Relaxed structures from a DFT study of the asymmetric 43.2° grain boundary (5 -8 4)/(-10 -2 1) (Σ35) in fluorite PtAl2

They can include metastable forms and reference structures, such as a clean host or a free molecule. Learned potentials proposed many of the starting structures, and made any amorphous part.

A form of the boundary (210 Al and 105 Pt atoms), relaxed in r2SCAN:
315
Lattice="13.2052 0 0.0016 6.6026 13.5313 0.0019 -6.4631 0.6619 29.9603" pbc="T T T"
Pt 6.603 0 0
Al 4.6 1.596 0.119
Al 11.216 1.592 0.076
Pt 9.22 3.207 0.215
Al 7.241 4.816 0.43
Al 13.864 4.814 0.37
Pt 11.874 6.43 0.532
Al 9.899 8.07 0.772
Al 16.543 8.088 0.778
Pt 14.556 9.7 0.9
Al 5.998 11.284 1.086
Al 12.555 11.297 1.092
Al 8.621 0.939 1.235
Pt 17.215 12.873 1.177
Al 1.983 0.946 1.298
Pt 13.203 2.553 1.372
Al 11.201 4.163 1.517
Al 4.6 4.173 1.56
Pt 2.641 5.788 1.67
Al 13.879 7.394 1.77
Al 7.265 7.42 1.928
Pt 5.32 9.048 2.09
Al 9.936 10.639 2.245
Al 16.505 10.663 2.277
Al 5.911 0.314 2.429
Pt 7.975 12.246 2.41
Al 12.59 0.305 2.472
Pt 3.954 1.921 2.573
Al 1.96 3.541 2.724
Al 8.54 3.551 2.672
Pt 6.556 5.153 2.883
Al 11.108 6.712 2.952
Al 4.581 6.761 3.054
Pt 9.215 8.371 3.251
Al 13.864 10.053 3.316
Al 7.301 10.026 3.525
Pt 7.923 1.28 3.629
Pt 11.911 11.628 3.583
Al 16.584 13.176 3.631
Al 12.542 2.932 3.744
Al 9.954 13.23 3.747
Al 5.911 2.901 3.89
Pt 10.506 4.471 3.969
Al 15.097 6.05 4.088
Pt 13.085 7.726 4.137
Al 8.51 6.098 4.23
Al 4.732 9.462 4.443
Al 11.142 9.394 4.531
Al 13.921 12.613 4.716
Pt 12.011 0.669 4.907
Al 9.955 2.146 4.85
Al 3.333 2.345 4.947
Pt 15.881 10.986 4.864
Al 7.386 12.566 4.862
Pt 1.215 3.88 5.182
Al 15.111 8.546 5.208
Al 5.83 5.376 5.348
Al 12.384 5.604 5.337
Pt 3.898 7.122 5.425
Al 8.664 8.561 5.794
Al 0.927 1.503 6.038
Al 7.396 1.798 5.975
Pt 6.687 10.448 6.018
Al 11.402 11.771 6.121
Al 4.584 12.135 6.104
Pt 9.591 13.624 6.234
Pt 11.928 3.291 6.348
Al 3.175 4.861 6.332
Pt 5.29 3.129 6.427
Al 9.637 4.59 6.353
Al 6.036 7.997 6.463
Al 12.591 8.174 6.537
Pt 7.746 6.237 6.712
Al 14.394 10.615 6.85
Al 3.739 9.403 6.899
Pt 10.533 9.625 7.087
Al 8.808 11.403 7.125
Pt 9.468 2.181 7.315
Al 5.313 0.548 7.425
Pt 10.771 6.705 7.437
Al 15.049 13.364 7.462
Al 12.024 1.168 7.608
Al 3.213 2.199 7.79
Pt 14.804 8.287 7.769
Al 0.784 3.56 7.887
Al 7.427 3.593 8.031
Al 6.396 11.92 8.242
Pt 13.084 12.009 8.322
Al 11.396 4.507 8.499
Al 4.773 4.673 8.462
Pt 5.599 9.451 8.504
Pt 1.199 0.972 8.695
Al 2.196 5.967 8.731
Pt 17.192 13.068 8.665
Al 8.869 5.861 8.902
Al 12.796 7.103 9.003
Al 6.253 7.084 9.054
Pt 5.319 2.359 9.26
Al 10.149 8.307 9.251
Al 3.494 8.442 9.473
Al 7.845 9.782 9.571
Al 13.906 9.781 9.567
Al 11.2 10.925 9.622
Pt 9.346 3.615 9.82
Pt 0.207 4.87 9.956
Al 4.454 11.072 10.023
Al 8.614 12.436 9.97
Al 15.113 12.252 10.056
Pt 4.193 6.174 10.307
Al 5.968 13.625 10.333
Al 12.566 13.612 10.275
Al 9.96 1.248 10.509
Al 3.339 1.321 10.513
Pt 8.163 7.517 10.625
Al 0.753 2.524 10.768
Pt 11.998 8.744 10.84
Al 7.28 2.612 10.886
Al 4.722 3.854 11.246
Pt 2.601 10.047 11.247
Al 11.392 3.912 11.273
Pt 6.664 11.31 11.251
Pt 10.588 12.575 11.511
Al 2.154 5.205 11.55
Al 8.684 5.188 11.632
Al 12.657 6.45 11.83
Pt 7.957 0.376 11.891
Al 6.143 6.489 11.879
Pt -1.243 1.617 12.179
Al 3.388 7.767 12.174
Al 10.087 7.779 12.222
Pt 2.696 2.872 12.44
Al 7.331 9.104 12.44
Al 13.895 9.021 12.491
Al 4.713 10.335 12.718
Al 11.277 10.398 12.651
Pt 6.682 4.172 12.834
Al 8.632 11.64 12.901
Al 15.211 11.718 13.027
Pt 10.673 5.491 13.169
Al 6.026 12.888 13.206
Al 12.551 12.938 13.176
Pt 1.409 6.772 13.439
Al 3.385 0.631 13.465
Al 9.976 0.669 13.487
Pt 5.387 8.085 13.712
Al 0.731 1.911 13.762
Al 7.31 1.913 13.836
Pt 9.32 9.429 14.005
Al 4.672 3.179 14.072
Al 11.306 3.191 14.096
Pt 13.234 10.713 14.286
Al 2.066 4.473 14.36
Al 8.67 4.491 14.417
Pt 4.04 11.964 14.561
Al 5.991 5.791 14.68
Al 12.66 5.771 14.699
Pt 8.021 13.232 14.815
Al 3.406 7.062 14.972
Al 9.942 7.134 14.989
Pt 5.327 0.963 15.147
Al 0.689 8.425 15.262
Al 7.358 8.405 15.281
Pt 9.308 2.231 15.4
Al 4.678 9.704 15.544
Al 11.283 9.723 15.601
Pt 0.114 3.482 15.675
Al 2.042 11.005 15.865
Al 8.677 11.016 15.889
Pt 4.028 4.767 15.956
Al 6.038 12.282 16.125
Pt 7.961 6.11 16.249
Al 12.617 12.285 16.199
Pt 11.94 7.424 16.522
Al 3.372 13.526 16.474
Al 9.963 13.564 16.496
Al 0.797 1.258 16.785
Al 7.322 1.308 16.755
Pt 2.675 8.704 16.792
Al -1.862 2.477 16.934
Al 4.716 2.555 17.06
Pt 6.667 10.023 17.127
Al 8.635 3.861 17.243
Al 2.071 3.798 17.31
Al 6.017 5.091 17.521
Al -0.546 5.175 17.47
Pt 10.653 11.324 17.521
Al 3.262 6.416 17.739
Al 9.961 6.429 17.788
Pt 14.592 12.579 17.782
Al 0.691 7.745 18.131
Al 7.205 7.707 18.082
Pt 5.391 13.82 18.07
Al 4.664 9.008 18.329
Al 11.194 8.991 18.411
Pt 2.76 1.621 18.45
Pt 6.684 2.886 18.71
Pt 10.747 4.149 18.714
Al 1.957 10.283 18.688
Al 8.626 10.341 18.715
Pt 1.35 5.452 19.121
Al 6.068 11.583 19.075
Al 12.595 11.671 19.193
Pt 5.185 6.678 19.336
Al 10.009 12.875 19.448
Al 3.388 12.948 19.452
Al 7.38 0.57 19.628
Al 0.783 0.583 19.686
Pt 9.155 8.021 19.654
Al -1.765 1.943 19.905
Al 8.894 3.123 19.938
Al 4.734 1.76 19.991
Pt 13.142 9.325 20.005
Pt 4.002 10.581 20.141
Al 2.148 3.271 20.339
Al -0.558 4.415 20.394
Al 5.503 4.414 20.391
Al 9.854 5.754 20.488
Al 3.199 5.888 20.71
Pt 8.029 11.837 20.701
Al 7.096 7.112 20.907
Al 0.552 7.093 20.958
Al 4.479 8.334 21.059
Al 11.152 8.228 21.231
Pt -3.844 1.128 21.296
Pt 12.15 13.224 21.266
Pt 7.75 4.745 21.457
Al 8.575 9.523 21.499
Al 1.952 9.689 21.462
Pt 0.264 2.186 21.639
Al 6.952 2.275 21.719
Al 5.922 10.603 21.93
Al 12.564 10.636 22.074
Pt -1.456 5.909 22.192
Al 10.135 11.997 22.171
Al 1.325 13.027 22.353
Al -1.701 0.831 22.499
Pt 2.577 7.491 22.525
Al 8.036 13.648 22.536
Pt 3.88 12.015 22.647
Al 4.54 2.793 22.836
Pt 2.816 4.57 22.874
Al -1.046 3.581 23.112
Al 9.609 4.793 23.062
Pt 5.602 7.958 23.249
Al 0.757 6.022 23.424
Al 7.312 6.199 23.498
Pt 8.059 11.066 23.534
Al 10.173 9.335 23.629
Al 3.711 9.605 23.608
Pt 1.42 10.905 23.613
Pt 3.757 0.571 23.727
Al 1.946 2.425 23.84
Al 8.764 2.061 23.857
Pt 6.661 3.748 23.943
Al 12.421 12.692 23.923
Al 5.953 12.397 23.986
Al 4.685 5.635 24.167
Pt 9.45 7.074 24.536
Al 0.964 8.592 24.624
Al 7.519 8.82 24.614
Al -1.763 5.65 24.753
Pt 12.134 10.315 24.779
Al 10.015 11.851 25.014
Al 5.962 1.629 25.099
Pt -2.533 3.209 25.097
Al 3.394 12.05 25.111
Pt 1.337 13.527 25.054
Al -0.573 1.583 25.246
Al 2.206 4.802 25.43
Al 8.617 4.734 25.518
Al 4.838 8.097 25.731
Pt 0.264 6.47 25.824
Al -1.748 8.146 25.873
Pt 2.842 9.725 25.992
Al 7.437 11.295 26.071
Al 3.394 0.966 26.214
Al 0.807 11.263 26.217
Al -3.236 1.02 26.33
Pt 5.425 12.916 26.332
Pt 1.437 2.568 26.378
Al 6.048 4.17 26.436
Al -0.516 4.143 26.645
Pt 4.133 5.825 26.71
Al 8.767 7.434 26.907
Al 2.24 7.484 27.009
Pt 6.792 9.043 27.078
Al 11.389 10.655 27.237
Al 4.808 10.644 27.289
Pt 9.395 12.275 27.388
Al 0.759 13.89 27.489
Al 7.437 13.882 27.532
Pt 5.373 1.95 27.551
Al -3.157 3.533 27.684
Al 3.412 3.556 27.716
Pt 8.028 5.147 27.871
Al 6.083 6.776 28.033
Al -0.531 6.801 28.191
Pt 10.707 8.407 28.291
Al 2.147 10.032 28.444
Al 8.748 10.022 28.401
Pt 0.145 11.642 28.589
Al 11.365 13.249 28.663
Al 4.727 13.256 28.726
Pt -3.866 1.322 28.784
Al 0.793 2.898 28.869
Al 7.351 2.911 28.875
Pt -1.208 4.495 29.061
Al -3.194 6.107 29.183
Al 3.449 6.126 29.189
Pt 1.474 7.766 29.429
Al 6.107 9.379 29.531
Al -0.515 9.381 29.591
Pt 4.129 10.988 29.746
Al 8.748 12.6 29.842
Al 2.132 12.604 29.885

A form of the boundary (210 Al and 105 Pt atoms), relaxed in r2SCAN:
315
Lattice="13.2052 0 0.0099 6.6026 13.5313 0.0124 -6.5199 0.8536 30.0421" pbc="T T T"
Al 4.599 1.588 0.124
Al 11.201 1.575 0.124
Pt 9.205 3.205 0.234
Al 13.87 4.788 0.347
Al 7.235 4.826 0.451
Pt 11.871 6.417 0.52
Al 9.907 8.075 0.768
Al 16.564 8.073 0.781
Pt 14.579 9.695 0.877
Al 5.998 11.293 1.074
Al 12.576 11.289 1.053
Pt 17.191 12.856 1.226
Al 8.606 0.933 1.279
Al 2 0.959 1.266
Pt 13.205 2.545 1.394
Al 11.211 4.149 1.514
Al 4.621 4.169 1.586
Pt 2.653 5.756 1.677
Al 13.922 7.371 1.653
Al 7.252 7.441 1.933
Pt 5.296 9.079 2.122
Al 9.927 10.64 2.214
Al 16.477 10.658 2.326
Pt 7.992 12.262 2.34
Al 5.929 0.339 2.427
Al 12.575 0.301 2.493
Pt 3.962 1.922 2.589
Al 1.954 3.511 2.739
Al 8.516 3.554 2.675
Pt 6.561 5.164 2.91
Al 11.094 6.685 2.938
Al 4.596 6.778 3.06
Pt 9.236 8.379 3.255
Al 13.868 10.025 3.288
Al 7.329 10.022 3.474
Pt 11.9 11.619 3.51
Pt 7.929 1.296 3.68
Al 16.58 13.139 3.714
Al 9.955 13.23 3.733
Al 12.539 2.875 3.789
Al 5.931 2.901 3.942
Pt 10.499 4.447 3.947
Pt 13.175 7.604 4.003
Al 15.182 5.998 4.099
Al 8.51 6.14 4.232
Al 11.282 9.306 4.398
Al 4.737 9.555 4.498
Al 13.859 12.631 4.65
Al 7.369 12.566 4.72
Al 9.949 2.156 4.837
Pt 11.984 0.619 4.953
Al 3.375 2.311 4.979
Pt 15.775 11.033 5.042
Pt 1.221 3.848 5.229
Al 12.442 5.45 5.206
Al 15.128 8.517 5.164
Al 5.858 5.397 5.379
Pt 3.937 7.143 5.436
Al 8.845 8.667 5.903
Pt 6.817 10.443 5.928
Al 0.921 1.51 5.994
Al 11.287 11.868 5.992
Al 7.457 1.726 6.088
Al 9.732 4.782 6.313
Pt 9.564 13.64 6.281
Pt 11.736 3.171 6.445
Al 3.185 4.883 6.365
Al 12.733 7.813 6.428
Al 6.09 8.059 6.403
Al 4.703 12.013 6.356
Pt 5.322 3.133 6.456
Pt 7.777 6.289 6.729
Al 13.744 10.357 6.696
Al 3.537 9.484 6.903
Pt 11.124 9.61 6.852
Al 15.144 12.793 7.136
Al 7.555 12.422 7.418
Al 5.316 0.544 7.486
Pt 10.719 6.823 7.506
Al -1.031 0.993 7.627
Al 9.664 2.087 7.77
Al 3.234 2.269 7.806
Pt 14.791 8.225 7.786
Al 0.702 3.56 7.904
Al 7.381 3.834 7.92
Pt 9.149 10.775 8.246
Pt 5.494 9.641 8.31
Pt 13.074 12.002 8.411
Al 11.367 4.605 8.515
Al 4.747 4.742 8.501
Pt 17.017 13.272 8.701
Pt 1.259 1.071 8.763
Al 2.165 5.973 8.777
Al 8.843 6.003 8.967
Al 12.723 7.193 9.055
Al 6.199 7.305 9.074
Al 10.018 8.548 9.22
Pt 5.322 2.421 9.287
Al 3.515 8.555 9.457
Al 13.927 9.804 9.562
Pt 9.25 3.658 9.721
Al 7.489 9.841 9.764
Al 11.161 11.079 9.777
Pt 0.162 4.933 9.97
Al 4.535 11.223 9.974
Al 15.061 12.331 10.049
Al 8.585 12.457 10.082
Pt 4.179 6.284 10.318
Al 5.944 13.658 10.297
Al 12.527 13.669 10.321
Al 3.319 1.408 10.554
Al 9.942 1.366 10.622
Pt 8.109 7.6 10.707
Al 0.729 2.607 10.821
Pt 11.95 8.846 10.849
Al 7.255 2.685 10.926
Pt 2.626 10.146 11.233
Al 4.689 3.94 11.26
Al 11.307 3.971 11.253
Pt 6.609 11.473 11.457
Al 2.124 5.291 11.569
Al 8.66 5.251 11.642
Pt 10.564 12.707 11.651
Al 12.636 6.532 11.84
Pt 7.931 0.438 11.922
Al 6.094 6.592 11.925
Pt -1.252 1.702 12.206
Al 3.371 7.864 12.185
Al 10.061 7.872 12.247
Pt 2.67 2.969 12.488
Al 13.887 9.124 12.481
Al 7.312 9.214 12.526
Al 11.26 10.48 12.707
Al 4.657 10.44 12.769
Pt 6.649 4.275 12.86
Al 8.626 11.734 13.007
Al 15.208 11.782 13.048
Pt 10.662 5.572 13.17
Al 12.56 13.01 13.239
Al 5.98 13.04 13.335
Pt 1.384 6.878 13.445
Al 3.338 0.757 13.548
Al 9.943 0.76 13.514
Al 0.707 2.03 13.826
Al 7.313 2.02 13.84
Pt 5.347 8.192 13.769
Al 4.647 3.295 14.104
Al 11.3 3.29 14.119
Pt 9.319 9.499 14.072
Pt 13.238 10.78 14.317
Al 2.026 4.588 14.39
Al 8.655 4.589 14.432
Pt 3.999 12.069 14.625
Al 5.975 5.899 14.716
Al 12.63 5.898 14.743
Pt 7.985 13.337 14.9
Al 3.354 7.197 15.02
Al 9.956 7.204 15.026
Pt 5.325 1.065 15.146
Al 0.68 8.503 15.304
Al 7.335 8.502 15.331
Pt 9.311 2.332 15.421
Al 4.655 9.813 15.615
Pt 0.072 3.622 15.729
Al 11.285 9.814 15.656
Al 2.01 11.112 15.928
Al 8.664 11.107 15.942
Pt 3.992 4.903 15.974
Al 5.997 12.381 16.207
Al 12.603 12.371 16.221
Pt 7.963 6.209 16.277
Al 3.368 13.641 16.533
Al 9.972 13.644 16.499
Pt 11.927 7.524 16.601
Al 7.33 1.361 16.711
Al 0.751 1.391 16.807
Pt 2.648 8.83 16.877
Al -1.897 2.62 16.998
Al 4.684 2.667 17.039
Pt 6.661 10.126 17.186
Al 2.05 3.921 17.339
Al 8.654 3.962 17.278
Al 5.998 5.187 17.52
Al -0.576 5.278 17.566
Pt 10.641 11.432 17.558
Al 3.249 6.529 17.799
Pt 14.563 12.699 17.84
Al 9.939 6.537 17.861
Al 7.217 7.809 18.121
Pt 5.379 13.964 18.124
Al 0.674 7.87 18.206
Pt 2.746 1.695 18.395
Al 4.65 9.15 18.404
Al 11.186 9.11 18.478
Pt 6.701 2.929 18.59
Pt 10.684 4.255 18.814
Al 2.003 10.431 18.793
Al 8.622 10.462 18.786
Al 6.055 11.717 19.12
Pt 1.36 5.556 19.198
Al 12.581 11.794 19.225
Pt 5.202 6.801 19.34
Al 3.368 13.035 19.424
Al 9.991 12.993 19.493
Al 0.783 0.732 19.725
Al 7.366 0.744 19.749
Pt 9.131 8.118 19.728
Al 4.725 1.945 19.965
Al -1.75 2.071 19.998
Al 8.776 3.179 20.072
Pt 13.149 9.469 20.076
Al 2.149 3.322 20.27
Al 5.821 4.561 20.283
Pt 4.06 10.743 20.325
Al -0.616 4.598 20.484
Al 9.795 5.846 20.589
Al 3.292 5.854 20.827
Pt 7.988 11.98 20.759
Al 7.111 7.096 20.973
Al 0.587 7.208 20.992
Al 4.467 8.399 21.079
Pt -3.707 1.13 21.345
Al 11.146 8.428 21.269
Pt 12.051 13.33 21.284
Al 8.563 9.659 21.546
Al 1.943 9.797 21.531
Pt 0.237 2.4 21.636
Pt 7.816 4.76 21.736
Pt 4.162 3.627 21.8
Al 5.93 10.567 22.126
Al 12.608 10.841 22.142
Al 10.076 12.132 22.241
Pt -1.481 6.176 22.26
Al 3.647 12.314 22.276
Al 14.341 13.408 22.419
Pt 2.592 7.578 22.54
Al 5.755 1.979 22.629
Al 7.994 13.857 22.56
Al -1.833 1.608 22.91
Al 9.774 4.917 23.143
Pt 2.187 4.792 23.194
Pt 5.533 8.112 23.318
Al -0.434 4.045 23.35
Al 7.221 6.343 23.644
Al 0.577 6.588 23.619
Pt 1.574 11.231 23.602
Pt 7.988 11.268 23.59
Al 8.607 2.388 23.69
Al 10.125 9.518 23.682
Al 3.578 9.619 23.734
Pt 3.747 0.762 23.765
Al 5.853 12.676 23.958
Al 2.023 2.534 24.055
Pt 6.493 3.959 24.119
Al 4.466 5.735 24.144
Al 12.389 12.891 24.053
Pt 9.373 7.259 24.611
Al 7.452 9.004 24.667
Al 0.868 8.952 24.84
Pt 12.089 10.553 24.817
Al -1.817 5.884 24.883
Pt -2.465 3.368 25.005
Al 9.936 12.09 25.068
Pt 1.326 13.782 25.094
Al 3.361 12.245 25.21
Al 5.941 1.836 25.326
Al -0.549 1.771 25.397
Al 8.573 4.847 25.549
Al 2.029 5.095 25.649
Al 4.801 8.262 25.814
Al -1.872 8.404 25.948
Pt 0.135 6.797 26.043
Pt 2.811 9.955 26.099
Al 7.379 11.5 26.104
Al 3.356 1.171 26.313
Al -3.27 1.262 26.333
Al 0.771 11.527 26.258
Pt 5.381 13.105 26.366
Pt 1.411 2.782 26.536
Al 5.981 4.38 26.572
Al -0.557 4.376 26.759
Pt 4.074 6.022 26.791
Al 8.715 7.623 26.986
Al 2.216 7.716 27.108
Pt 6.749 9.237 27.136
Al 11.356 10.891 27.307
Al 4.795 10.847 27.371
Pt 9.348 12.48 27.458
Al 0.735 14.101 27.554
Al 7.382 14.063 27.619
Pt 5.318 2.139 27.707
Al -3.167 3.744 27.72
Al 3.383 3.762 27.833
Pt 8.014 5.323 27.924
Al 6.058 6.96 28.114
Al -0.611 7.031 28.394
Pt 10.657 8.645 28.369
Al 8.69 10.233 28.46
Al 2.099 10.252 28.533
Pt 0.105 11.856 28.652
Pt -3.881 1.546 28.82
Al 11.31 13.442 28.781
Al 4.704 13.468 28.767
Al 0.734 3.112 28.994
Al 7.313 3.108 28.973
Pt -1.268 4.707 29.169
Al -3.254 6.329 29.266
Al 3.404 6.327 29.279
Pt 1.439 7.984 29.527
Al 6.075 9.576 29.595
Al -0.559 9.613 29.7
Pt 4.105 11.196 29.813
Al 2.109 12.827 29.922
Al 8.711 12.814 29.922
Pt 0.083 0.854 30.042
